Relaxed surfaces of Ta6C7Zr3SnPb (P-3m1)

Miller indices refer to the conventional cell with roughly a = 3.2 Å, c = 56.6 Å. A slab's termination, or an adsorbate's site, needn't be the most stable one. Unless it was free, the lattice is the bulk crystal's, which may come from another functional.

A (0001) slab (14 C, 2 Pb, 2 Sn, 12 Ta and 6 Zr atoms), relaxed in r2SCAN with the first 30 atoms held:
36
Lattice="3.2096 0 0 -1.6048 2.7796 0 0 0 68.5266" pbc="T T F"
Ta 1.605 0.927 12.786
C 0 0 14.085
Ta 0 1.853 15.324
C 1.605 0.927 16.594
Ta 0 0 17.912
C 0 1.853 19.154
Zr 1.605 0.927 20.45
Sn 0 0 22.939
Zr 1.605 0.927 25.414
C 0 1.853 26.747
Ta 0 0 27.97
C 1.605 0.927 29.291
Ta 0 1.853 30.59
C 0 0 31.863
Ta 1.605 0.927 33.041
Ta 0 1.853 35.486
C 0 0 36.663
Ta 1.605 0.927 37.937
C 0 1.853 39.236
Ta 0 0 40.557
C 1.605 0.927 41.78
Zr 0 1.853 43.113
Sn 0 0 45.587
Zr 0 1.853 48.076
C 1.605 0.927 49.372
Ta 0 0 50.614
C 0 1.853 51.932
Ta 1.605 0.927 53.203
C 0 0 54.442
Ta 0 1.853 55.741
Pb 1.605 0.927 7.492
Zr 0 0 10.253
C 0 1.853 11.513
C 1.605 0.927 57.014
Zr 0 0 58.274
Pb 0 1.853 61.034
